Relaxed crystal structures

ScNiSi (Pnma), relaxed in PBE:
{"group": "Pnma", "cell": {"a": 6.433, "b": 4.01, "c": 6.959}, "sites": [["Sc", "4c", -0.0067, 0.25, 0.7024], ["Ni", "4c", 0.1842, 0.25, 0.0793], ["Si", "4c", 0.8007, 0.25, 0.0935]]}

ScNiAl2 (Cmcm), relaxed in PBE:
{"group": "Cmcm", "cell": {"a": 4.017, "b": 9.526, "c": 6.706}, "sites": [["Sc", "4c", 0, 0.4328, 0.25], ["Ni", "4c", 0, 0.7107, 0.25], ["Al", "8f", 0, 0.1463, 0.0512]]}

ScNiBe2 (R-3m), relaxed in PBE:
{"group": "R-3m", "cell": {"a": 4.751, "c": 22.336}, "sites": [["Sc", "3a", 0, 0, 0], ["Sc", "6c", 0, 0, 0.1455], ["Ni", "3b", 0, 0, 0.5], ["Ni", "6c", 0, 0, 0.3305], ["Be", "18h", 0.4921, 0.5079, 0.0798]]}

ScNiBe2 (Cmcm), relaxed in PBE:
{"group": "Cmcm", "cell": {"a": 3.747, "b": 8.761, "c": 6.177}, "sites": [["Sc", "4c", 0, 0.4355, 0.25], ["Ni", "4c", 0, 0.7155, 0.25], ["Be", "8f", 0, 0.1587, 0.063]]}

Sc3Ni2Si3 (Cmcm), relaxed in PBE:
{"group": "Cmcm", "cell": {"a": 3.983, "b": 9.69, "c": 13.105}, "sites": [["Sc", "8f", 0, 0.4173, 0.1116], ["Sc", "4c", 0, 0.1388, 0.25], ["Ni", "8f", 0, 0.7085, 0.0961], ["Si", "8f", 0, 0.1167, 0.0392], ["Si", "4c", 0, 0.8407, 0.25]]}

Sc2Ni3Si (P63/mmc), relaxed in PBE:
{"group": "P6_3/mmc", "cell": {"a": 5.006, "c": 7.715}, "sites": [["Sc", "4f", "1/3", "2/3", 0.0588], ["Si", "2a", 0, 0, 0], ["Ni", "6h", 0.8319, 0.6638, 0.25]]}

Sc4Ni3Be3Si2 (Amm2), relaxed in PBE:
{"group": "Amm2", "cell": {"a": 7.776, "b": 4.968, "c": 8.453}, "sites": [["Sc", "4c", 0.1902, 0, 0.3333], ["Sc", "4c", 0.3043, 0, 0.6674], ["Si", "4c", 0.2527, 0, 0.0009], ["Be", "2a", 0, 0, 0.8379], ["Ni", "4d", 0, 0.2509, 0.0906], ["Ni", "2b", 0.5, 0, 0.1731], ["Be", "4e", 0.5, 0.2571, 0.918]]}

Sc2TiNi2Si3 (Cmcm), relaxed in PBE:
{"group": "Cmcm", "cell": {"a": 3.959, "b": 9.58, "c": 12.773}, "sites": [["Sc", "8f", 0, 0.4214, 0.1149], ["Ti", "4c", 0, 0.1438, 0.25], ["Ni", "8f", 0, 0.7116, 0.0938], ["Si", "8f", 0, 0.1147, 0.0439], ["Si", "4c", 0, 0.8391, 0.25]]}

LiScNiSi (F-43m), relaxed in PBE:
{"group": "F-43m", "cell": {"a": 5.976}, "sites": [["Si", "4a", 0, 0, 0], ["Sc", "4b", 0.5, 0.5, 0.5], ["Ni", "4c", 0.25, 0.25, 0.25], ["Li", "4d", 0.75, 0.75, 0.75]]}

ScNiB2 (Pnma), relaxed in PBE:
{"group": "Pnma", "cell": {"a": 5.68, "b": 5.04, "c": 5.819}, "sites": [["Sc", "4c", 0.0194, 0.25, 0.6678], ["Ni", "4c", 0.1867, 0.25, 0.1742], ["B", "8d", 0.3645, 0.0823, 0.4617]]}

ScNiBe2 (C2/m), relaxed in PBE:
{"group": "C2/m", "cell": {"a": 8.208, "b": 4.623, "c": 8.146, "beta": 111.5}, "sites": [["Sc", "2a", 0, 0, 0], ["Sc", "4i", 0.1417, 0, 0.422], ["Ni", "2d", 0.5, 0, 0.5], ["Be", "4i", 0.3284, 0, -0.0045], ["Ni", "4i", 0.5844, 0, 0.2342], ["Be", "8j", 0.8321, 0.2579, 0.2351]]}

ScNiAlSi (Cmc21), relaxed in PBE:
{"group": "Cmc2_1", "cell": {"a": 3.98, "b": 9.471, "c": 6.344}, "sites": [["Sc", "4a", 0, 0.4276, 0.25], ["Ni", "4a", 0, 0.7074, 0.259], ["Al", "4a", 0, 0.1331, 0.0573], ["Si", "4a", 0, 0.1442, 0.4565]]}

Sc3Ni4Si4 (Immm), relaxed in PBE:
{"group": "Immm", "cell": {"a": 12.659, "b": 6.482, "c": 3.848}, "sites": [["Sc", "2d", 0.5, 0, 0.5], ["Sc", "4e", 0.1255, 0, 0], ["Ni", "8n", 0.3233, 0.1965, 0], ["Si", "4f", 0.2199, 0.5, 0], ["Si", "4h", 0, 0.1898, 0.5]]}
